Relaxed surfaces of Y5LaSb2W4O24 (P2)

Miller indices refer to the conventional cell with roughly a = 7.8 Å, b = 5.4 Å, c = 11.5 Å, beta = 104.0°. A slab's termination, or an adsorbate's site, needn't be the most stable one. Unless it was free, the lattice is the bulk crystal's, which may come from another functional.

A (013) slab (4 La, 96 O, 8 Sb, 16 W and 20 Y atoms), relaxed in r2SCAN with the first 60 atoms held:
144
Lattice="7.7605 0 0 -2.7842 19.6424 0 0 0 27.6812" pbc="T T F"
O 3.426 11.286 11.533
O 4.671 18.817 11.545
O 2.01 9.007 11.849
W 3.158 0.863 11.937
Y 7.12 1.333 12.039
W 1.748 10.878 11.986
O -1.462 15.238 11.953
Y 2.488 17.777 12.013
O 4.335 5.151 12.129
Y 0.64 14.452 12.074
O 4.961 0.361 12.235
Sb 1.956 4.266 12.246
Y 0 7.727 12.171
Y -1.392 17.479 12.219
La 3.88 7.525 12.31
Sb 5.804 10.865 12.319
W 6.013 4.583 12.351
W 4.602 14.381 12.549
O -0.084 10.06 12.633
O 1.624 6.204 12.729
O 4.144 16.255 12.742
O 0.084 3.689 12.888
O 5.809 12.85 12.93
O 2.8 13.925 12.914
O 3.446 2.218 13.066
O 0.832 16.557 13.179
O -0.832 19.609 13.236
O 6.136 6.667 13.399
O 1.913 11.346 13.734
O 4.314 9.375 13.947
O 5.75 4.051 14.149
O 7.018 1.237 14.281
O 0.305 14.153 14.267
O 0.742 7.892 14.436
O -1.323 16.938 14.409
O 3.063 18.326 14.359
O 3.426 6.858 14.596
O 4.671 14.389 14.609
O 2.01 4.579 14.913
W 1.748 6.45 15.05
O -1.462 10.81 15.016
W 0.374 16.078 15.001
Y 0.64 10.024 15.137
Y 2.488 13.349 15.076
Y 4.336 16.547 15.102
O 4.335 0.723 15.192
Y 0 3.299 15.234
Y -1.392 13.051 15.282
O 2.177 15.575 15.299
Sb -0.828 19.481 15.309
W 6.013 0.154 15.414
La 3.88 3.097 15.374
Sb 5.804 6.437 15.383
W 4.602 9.953 15.612
O -0.084 5.632 15.696
O 1.624 1.775 15.793
O 4.144 11.827 15.806
O 5.809 8.422 15.994
O 2.8 9.497 15.978
O 5.06 18.903 15.952
O 2.361 5.893 7.55
O 4.198 18.668 7.635
O 6.019 7.42 8.169
O 0.689 16.385 8.207
O -0.567 9.972 8.27
O 3.339 15.505 8.289
O 5.759 13.049 8.361
O 3.162 3.424 8.523
O 7.242 3.567 8.577
O 1.86 13.31 8.606
O 1.41 0.215 8.653
O 4.41 9.6 8.705
Sb 1.881 8.604 8.913
W 3.094 5.295 8.997
Y -0.572 5.655 9.046
W 1.782 15.172 8.967
W 6.014 8.91 9.122
Y 0.19 18.491 9.123
Y 1.272 2.266 9.16
Y 5.283 2.692 9.192
O 4.945 5.076 9.166
Y -0.043 12.042 9.193
Sb -1.963 14.832 9.238
La 3.885 11.914 9.272
W 4.525 18.843 9.309
O 6.891 1.084 9.687
O 1.719 10.465 9.693
O -1.856 17.573 9.677
O 0.324 7.801 9.799
O -0.135 14.287 9.835
O 2.812 18.243 9.78
O 3.095 7.051 9.863
O 3.65 1.238 10.124
O 1.622 4.782 10.103
O 6.041 11.145 10.36
O 4.436 13.925 10.714
O 1.974 15.693 10.701
O 5.808 8.415 10.919
O -0.773 5.65 11.212
O 0.32 18.515 11.246
O 1.468 1.807 11.309
O 5.794 3.099 11.311
O 0.754 12.281 11.323
O 0.699 17.437 16.123
O 0.785 12.131 16.194
O -0.604 15.102 16.393
O 6.04 2.41 16.566
O 1.924 6.901 16.773
O 4.015 5.137 16.869
O 0.296 9.724 17.209
O 3.136 13.982 17.211
O 4.514 16.227 17.25
O 2.948 19.246 17.175
O -1.454 12.544 17.495
O 3.533 2.35 17.625
O 0.86 3.509 17.601
O 4.705 10.039 17.63
O 2.178 0.038 17.875
O 6.269 6.31 18.085
Y 2.325 8.898 18.106
W 0.285 11.7 18.109
Y 4.156 12.145 18.076
W 1.601 1.913 18.232
Y 5.072 18.443 18.173
Y 0.649 5.747 18.278
Y 6.455 8.629 18.32
Sb -0.61 15.087 18.432
W 3.251 15.446 18.407
O 1.368 15.735 18.418
La 1.107 18.198 18.396
O -0.004 1.043 18.535
Sb 5.344 2.235 18.458
W 4.369 5.658 18.509
O 2.14 11.124 18.502
O 4.177 7.518 18.724
O -0.934 17.091 18.694
O 0.665 13.236 18.934
O 0.675 7.751 19.023
O 5.343 4.125 19.132
O 3.317 17.214 19.174
O 2.773 5.336 19.259
O -0.684 10.746 19.29
O 3.995 14.421 19.609
O 2.06 2.215 19.851

A (013) slab (4 La, 96 O, 8 Sb, 16 W and 20 Y atoms), relaxed in r2SCAN with the first 62 atoms held:
144
Lattice="7.7605 0 0 -2.7842 19.6424 0 0 0 28.4489" pbc="T T F"
O 5.75 4.051 11.854
O 7.018 1.237 11.986
O 0.305 14.153 11.972
O 0.742 7.892 12.141
O -1.323 16.938 12.113
O 3.063 18.326 12.064
O 3.426 6.858 12.301
O 4.671 14.389 12.313
O 2.01 4.579 12.617
O -1.462 10.81 12.72
W 0.374 16.078 12.705
W 1.748 6.45 12.754
Y 0.64 10.024 12.842
Y 2.488 13.349 12.78
Y 4.336 16.547 12.806
O 4.335 0.723 12.897
Y 0 3.299 12.938
Y -1.392 13.051 12.987
O 2.177 15.575 13.003
Sb -0.828 19.481 13.013
W 6.013 0.154 13.119
La 3.88 3.097 13.078
Sb 5.804 6.437 13.087
W 4.602 9.953 13.317
O -0.084 5.632 13.401
O 1.624 1.775 13.497
O 4.144 11.827 13.51
O 5.809 8.422 13.698
O 2.8 9.497 13.682
O 5.06 18.903 13.656
O 0.662 17.432 13.834
O 0.832 12.129 13.947
O -0.832 15.181 14.003
O 6.136 2.239 14.167
O 1.913 6.918 14.502
O 4.314 4.946 14.715
O 2.966 19.265 14.917
O 0.305 9.725 15.035
O 4.234 16.451 15.049
O 3.063 13.898 15.127
O 0.742 3.463 15.204
O -1.323 12.51 15.177
O 3.426 2.43 15.364
O 4.671 9.961 15.376
O 2.01 0.151 15.68
W 1.748 2.021 15.817
O 6.299 6.382 15.784
Y 2.488 8.92 15.844
W 0.374 11.649 15.769
Y 0.64 5.596 15.905
Y 4.336 12.119 15.87
Y 6.368 8.622 16.05
O 1.55 15.937 15.96
Y 4.976 18.513 16.002
O 2.177 11.147 16.067
Sb -0.828 15.052 16.077
La 1.096 18.311 16.141
Sb 5.804 2.008 16.15
W 3.229 15.369 16.182
W 4.602 5.525 16.38
O -0.084 1.204 16.464
O 4.144 7.399 16.573
O 3.924 1.46 7.877
O 4.189 14.27 8.415
O 1.525 1.723 8.92
O 0.638 11.925 8.947
O 0.299 18.698 8.986
O 6.063 2.898 9.073
O -0.61 5.508 9.106
O 5.693 8.568 9.131
O 3.306 11.146 9.079
W 3.286 0.882 9.34
O 4.44 18.699 9.298
O 1.848 8.919 9.358
O 4.451 5.089 9.544
O -1.382 15.441 9.485
Sb 1.895 3.73 9.614
W 1.759 10.751 9.734
Y 7.351 1.137 9.82
Y 0.109 14.004 9.842
Sb 5.777 10.331 9.944
Y 2.484 17.936 9.926
W 6.051 4.404 9.979
La 3.788 7.335 10.033
Y -0.013 7.556 10.01
Y -1.499 17.573 9.963
W 4.523 14.437 10.086
O 4.916 0.49 10.173
O 5.892 13.129 10.465
O 4.087 16.289 10.504
O 3.195 2.552 10.623
O 1.672 6.205 10.6
O -0.17 9.845 10.613
O 2.818 13.81 10.575
O 0.277 3.419 10.704
O 0.869 16.602 10.956
O 1.618 0.019 11.066
O 6.021 6.767 11.193
O 4.397 9.505 11.533
O 1.919 11.292 11.487
O -1.17 16.955 16.428
O 2.778 5.084 16.699
O 5.741 3.998 16.842
O 0.712 13.006 16.933
O 4.874 14.398 16.854
O 0.774 7.644 17.059
O -0.617 10.658 17.19
O 3.336 17.452 17.212
O 1.942 2.469 17.599
O 3.058 9.539 18.008
O 0.394 5.15 18.097
O 4.466 11.76 18.064
O 4.469 0.419 18.227
O 2.761 15.107 18.16
O 6.307 8.076 18.321
O 0.615 17.445 18.403
O -2.087 18.553 18.39
O 4.559 5.635 18.465
Y 2.51 4.592 18.73
Y 0.63 1.089 18.82
W 0.302 7.258 18.928
Y 4.144 7.778 18.857
O -0.745 15.197 18.883
Y 5.032 13.9 19.028
W -1.056 17.097 19.043
Y 6.301 4.354 19.092
Sb 3.046 16.967 19.077
Sb -0.662 10.585 19.204
W 3.197 10.985 19.195
O 1.312 11.255 19.237
La 1.017 13.679 19.203
O 6.909 2.364 19.348
O 2.159 6.709 19.331
O 4.838 16.181 19.351
O -1.004 12.579 19.527
O 4.198 3.199 19.576
W 4.131 1.345 19.726
O 0.649 8.772 19.785
O 3.232 12.773 19.963
O 2.394 1.092 20.128
O -0.678 6.274 20.104
O 3.967 9.959 20.385
O -0.815 17.431 20.695
O 5.052 0.695 21.021

A (21-1) slab (4 La, 96 O, 8 Sb, 16 W and 20 Y atoms), relaxed in r2SCAN with the first 58 atoms held:
144
Lattice="12.7133 0 0 6.2606 11.7048 0 0 0 28.1013" pbc="T T F"
O 11.253 8.547 11.838
O 1.961 2.737 11.958
O 14.266 7.93 12.027
O 14.416 10.633 12.044
Y 10.057 2.924 12.051
W 6.76 9.062 12.101
Y 9.951 6.612 12.227
W 13.036 9.213 12.204
Sb 3.91 3.127 12.339
O 5.579 5.201 12.349
Y 0.582 0.952 12.389
Y 6.974 1.011 12.438
La 3.816 6.975 12.532
O 8.48 8.593 12.455
Y 9.91 10.407 12.492
O 12.226 3.077 12.616
W 13.374 4.542 12.673
W 7.209 4.573 12.722
Sb 16.393 10.755 12.668
O 12.17 5.856 13.029
O 12.052 10.858 12.962
O 6.017 7.8 13.123
O 15.084 5.145 13.218
O 9.18 4.545 13.322
O 6.286 10.485 13.258
O 8.988 1.443 13.361
O 2.628 0.427 13.506
O 6.393 2.924 13.486
O 12.852 8.653 14.005
O 15.894 8.715 14.096
O 3.68 2.781 14.359
O 7.08 5.2 14.602
O 10.061 6.989 14.558
O 13.246 1.347 14.65
O 10.167 9.676 14.739
O 13.355 4.296 14.765
O 7.273 0.576 14.976
O 4.241 6.471 15.097
W 2.78 1.092 15.239
O 10.435 2.663 15.183
Y 12.337 6.658 15.189
O 16.547 11.664 15.165
W 9.056 1.243 15.342
Y 12.231 10.346 15.365
Y 2.862 4.686 15.527
Sb 6.191 6.861 15.477
O 7.859 8.936 15.487
O 4.499 0.622 15.593
Y 5.93 2.436 15.63
Y 9.255 4.745 15.576
La 6.096 10.709 15.67
Sb 12.413 2.784 15.806
O 14.506 6.812 15.755
W 15.655 8.276 15.811
W 9.489 8.307 15.86
O 8.072 2.887 16.101
O 14.451 9.591 16.167
O 17.365 8.879 16.356
O 3.878 5.109 7.435
O 11.36 1.366 7.722
O 5.499 7.172 8.408
O 11.906 11.172 8.404
O 5.823 2.19 8.542
O 9.172 4.971 8.476
O 11.642 6.94 8.49
O 12.056 4.28 8.602
O 15.091 8.838 8.579
O 8.529 9.032 8.776
W 4.631 5.541 8.918
O 5.891 10.81 9.042
O 3.369 1.492 9.081
W 10.816 5.428 9.143
Y 14.01 10.786 9.127
Sb 7.896 10.879 9.147
O 6.348 4.859 9.175
O 16.149 11.21 9.246
Y 7.704 3.003 9.307
Y 17.281 9.066 9.285
W 11.172 0.894 9.356
La 14.305 3.257 9.437
Y 7.681 6.838 9.374
Y 10.746 8.912 9.405
W 4.993 0.872 9.505
Sb 14.272 7.404 9.588
O 9.882 2.202 9.815
O 3.655 4.403 10.002
O 16.281 6.947 10.016
O 12.823 1.569 10.052
O 9.754 7.074 10.064
O 7.111 0.833 10.197
O 12.998 9.125 10.166
O 6.499 8.373 10.439
O 10.39 10.872 10.365
O 10.732 4.884 10.893
O 13.615 4.97 10.938
O 7.685 10.767 11.161
O 4.882 1.481 11.366
O 7.796 3.243 11.429
O 7.875 5.897 11.532
O 17.123 9.309 11.494
O 11.055 0.558 11.613
O 8.313 11.584 16.289
O 2.329 2.524 16.419
O 11.268 5.137 16.38
O 11.466 8.295 16.416
O 8.631 6.679 16.581
O 4.88 4.128 16.699
O 8.84 0.655 17.139
O 11.789 0.754 17.228
O 6.011 6.473 17.423
O 12.333 10.673 17.557
O 6.115 1.651 17.696
O 9.409 9.084 17.671
O 2.829 5.03 17.898
O 15.718 7.875 17.857
O 6.491 10.133 18.042
O 9.545 4.25 18.179
O 12.746 6.427 18.293
Y 8.104 2.377 18.418
O 12.697 3.764 18.366
Y 14.606 10.403 18.389
W 4.91 4.784 18.499
Y 5.171 8.291 18.544
W 11.312 4.986 18.612
Y 8.152 6.165 18.635
Y 11.57 8.473 18.632
La 2.122 2.714 18.76
O 6.723 4.334 18.836
W 5.487 0.185 18.861
W 11.424 0.364 18.922
O 3.84 0.94 18.903
O 10.293 6.694 18.902
Sb 14.552 6.751 19.097
Sb 8.133 9.827 19.063
O 16.786 10.422 19.14
O 13.696 8.675 19.259
O 10.148 1.491 19.394
O 4.685 6.277 19.515
O 7.334 8.058 19.452
O 4.214 3.548 19.561
O 7.155 0.457 19.659
O 12.886 0.775 19.82
O 11.243 10.413 19.806
O 11.261 4.693 20.302

A (110) slab (3 La, 72 O, 6 Sb, 12 W and 15 Y atoms), relaxed in r2SCAN with the first 56 atoms held:
108
Lattice="9.4456 0 0 -2.2875 11.2873 0 0 0 30.7227" pbc="T T F"
Y 2.287 0.463 11.968
O -0.988 6.299 12.091
O 4.643 0.904 12.162
O 3.714 6.342 12.2
O -1.268 9.739 12.212
O 0.057 0.816 12.386
O -0.231 3.939 12.668
Y 2.928 4.145 12.692
W 6.476 9.956 12.938
O 5.993 8.211 13.1
W 2.522 7.427 13.278
O 3.027 9.14 13.295
Sb 8.478 2.175 13.481
O 2.239 2.208 13.6
O 1.8 5.616 13.948
O 0.689 7.905 13.876
O 6.435 5.551 13.994
O 0.438 11.036 14.105
O 5.428 10.973 14.143
Y -0.44 5.786 14.226
La 5.335 0.124 14.357
O 6.028 2.532 14.46
O 4.182 4.254 14.707
O 3.67 7.174 14.764
O 7.388 9.623 14.808
O 0.092 1.73 15.194
W 5.995 4.136 15.245
Sb -0.04 9.372 15.153
Y 5.964 7.494 15.296
W 2.19 1.637 15.372
O 7.985 4.118 15.353
O 3.907 1.432 15.816
O -1.347 7.064 15.851
O 2.366 9.676 15.907
Y 2.955 5.517 16.122
O 1.979 3.241 16.2
Y 6.375 11.129 16.348
O 1.573 0.282 16.542
O 5.388 5.677 16.471
O 0.644 5.72 16.58
O 5.108 9.117 16.592
O 6.433 0.194 16.766
O 6.145 3.317 17.048
Y -0.142 3.523 17.072
W 3.407 9.334 17.318
O 2.923 7.589 17.48
W -0.548 6.805 17.658
O -0.042 8.518 17.675
Sb 5.409 1.553 17.861
O 8.615 1.586 17.98
O 8.177 4.994 18.328
O 7.065 7.283 18.256
O 3.365 4.929 18.374
O 2.359 10.351 18.523
O 6.814 10.414 18.485
Y 5.936 5.164 18.606
O 6.102 7.186 7.623
Y 6.208 5.054 8.593
O 6.032 9.92 8.584
O 5.32 3.141 9.042
W 5.594 8.252 8.98
O 3.79 8.358 9.184
O 5.562 0.604 9.67
O 4.869 6.076 9.74
O 0.226 6.24 9.722
O -0.276 3.201 9.954
La 8.048 0.878 10.066
Y 2.716 6.466 10.093
O 7.362 4.955 10.301
O 6.761 7.876 10.339
O 0.777 10.234 10.524
O 3.172 2.226 10.713
W 5.009 2.377 10.689
W -0.214 4.75 10.859
Sb 2.72 10.385 10.868
O 1.698 4.725 10.989
Y -0.35 8.12 11.016
O 6.806 2.134 11.302
O 1.75 7.732 11.473
O 5.476 10.291 11.457
O 4.961 3.928 11.691
Y 6.058 6.078 11.842
O 2.936 1.848 18.807
La -0.114 10.756 18.805
O 1.159 3.638 18.886
O 0.591 6.588 19.133
O 4.362 9.103 19.14
O 6.527 1.015 19.418
W 2.993 3.448 19.648
Y 2.995 6.77 19.655
Sb 6.241 8.53 19.691
W 8.487 0.968 19.798
O 4.836 3.492 19.754
O 5.161 6.716 19.913
O 0.852 0.62 20.435
Y 0.162 4.76 20.39
O -0.554 9.063 20.518
O 8.516 2.568 20.571
Y 3.336 10.543 20.554
O 2.312 5.015 20.732
O 5.5 11.045 21.005
O 1.289 11.251 21.015
O 2.272 8.419 21.119
O 2.568 2.649 21.359
W 0.509 8.249 21.692
O -0.019 6.544 21.86
Sb 2.151 0.862 21.978
O 0.336 9.052 23.203

A (100) slab (4 La, 96 O, 8 Sb, 16 W and 20 Y atoms), relaxed in r2SCAN:
144
Lattice="10.7691 0 0 0 11.5167 0 0 0 30.8569" pbc="T T F"
O 8.654 0.463 7.749
O 7.786 6.036 7.809
O 8.87 8.968 7.782
La 7.054 10.17 7.803
O 4.182 1.188 7.974
Y 9.283 4.521 8.332
O 6.151 7.971 8.532
O 8.033 2.862 8.613
O 1.665 7.619 8.598
O 10.582 2.678 8.85
W 9.311 1.321 9.156
W 6.955 6.565 9.312
O 0.232 5.386 9.476
O 5.541 10.856 9.485
W 4.165 0.707 9.625
O 5.766 5.209 9.581
Sb 9.544 9.089 9.59
O 10.555 0.12 9.694
W 1.526 6.667 10.018
O 8.015 10.254 9.981
O 3.052 10.758 10.08
O 8.279 5.018 10.161
O 2.694 5.2 10.155
Sb 4.393 8.855 10.247
O 8.345 7.497 10.299
O 2.785 1.763 10.352
Y 1.319 3.393 10.443
Y 6.903 3.344 10.52
O 8.281 1.444 10.698
O 5.449 1.56 10.718
O 5.678 7.312 11.115
O 2.89 7.615 11.068
O 0.335 7.312 11.316
Y 6.853 11.278 11.528
Y 1.441 11.484 11.47
O 0.375 1.842 11.661
Y 4.174 5.726 11.755
Y 9.385 5.9 11.812
O 5.055 9.755 11.924
O 0.362 4.515 12.107
O 5.674 4.23 12.191
O 10.585 10.035 12.314
O 8.123 4.077 12.678
O 2.801 3.844 12.758
O 7.943 9.602 12.832
O 2.474 9.844 12.837
O 8.288 0.444 13.236
O 2.888 0.756 13.18
Sb 9.912 2.144 13.159
Y 6.388 8.06 13.16
Sb 4.079 2.373 13.332
O 2.524 6.272 13.333
O 7.924 6.497 13.326
Y 1.107 8.144 13.294
O 5.497 11.485 13.627
W 9.405 10.363 13.697
W 6.776 4.714 13.757
W 1.325 4.786 13.784
O 5.333 6.07 13.841
W 3.997 10.377 13.755
O 10.693 0.394 13.949
O 10.709 6.092 13.962
O 0.729 3.08 14.315
O 4.533 8.726 14.307
O 9.957 8.735 14.426
O 6.274 3.155 14.51
La 7.016 0.904 15.339
O 3.485 2.561 15.293
O 7.265 8.322 15.34
Y 3.659 6.608 15.432
Y 9.043 6.785 15.424
O 1.998 8.146 15.37
O 3.464 10.906 15.368
La 1.632 0.972 15.517
O 8.849 2.487 15.489
O 1.881 5.071 15.517
O 7.382 5.246 15.486
O 8.87 10.831 15.564
O 0.889 10.238 16.347
O 4.572 4.658 16.431
O 9.917 4.667 16.55
O 6.113 10.313 16.542
O 5.308 1.482 16.907
O 5.325 7.3 16.895
O 10.717 7.323 17.016
W 9.382 3.016 17.102
W 6.709 8.607 17.073
W 1.392 8.679 17.1
O 0.112 1.907 17.23
W 4.02 3.03 17.16
O 2.54 6.896 17.531
O 7.909 7.121 17.524
Sb 9.464 11.02 17.525
O 2.904 1.432 17.621
Y 6.492 5.249 17.563
O 8.273 1.12 17.677
Y 1.003 5.333 17.697
Sb 4.527 11.249 17.698
O 7.858 3.549 18.02
O 2.559 3.791 18.024
O 8.186 9.549 18.099
O 2.739 9.316 18.179
O 5.201 3.358 18.543
O 5.746 8.878 18.75
O 0.29 9.163 18.666
O 10.439 3.638 18.933
Y 4 7.493 19.045
Y 9.558 7.666 19.102
O 5.759 0.034 19.196
Y 1.469 2.115 19.329
Y 6.825 1.909 19.387
O 5.719 6.08 19.541
O 0.293 6.08 19.742
O 8.275 5.778 19.789
O 0.064 0.316 20.138
O 2.896 0.432 20.159
Y 1.519 10.049 20.337
Y 6.703 10 20.414
O 8.17 0.113 20.505
Sb 9.777 4.538 20.609
O 2.961 5.895 20.558
O 8.079 8.193 20.702
O 2.895 8.375 20.696
O 8.437 2.635 20.776
W 6.91 6.726 20.839
O 2.63 3.138 20.876
W 9.549 1.17 21.232
O 5.17 1.756 21.163
Sb 4.159 4.304 21.267
O 0.381 8.184 21.276
O 0.157 2.537 21.372
O 5.616 8.007 21.381
W 1.571 6.828 21.544
W 3.926 0.555 21.701
O 5.197 10.715 22.007
O 2.648 10.531 22.244
O 0.766 5.422 22.325
O 7.05 5.773 22.258
Y 3.898 8.872 22.525
O 9.566 0.688 22.883
O 2.401 7.357 23.048
O 3.27 1.413 23.108
La 1.67 3.223 23.054
O 3.486 4.425 23.074
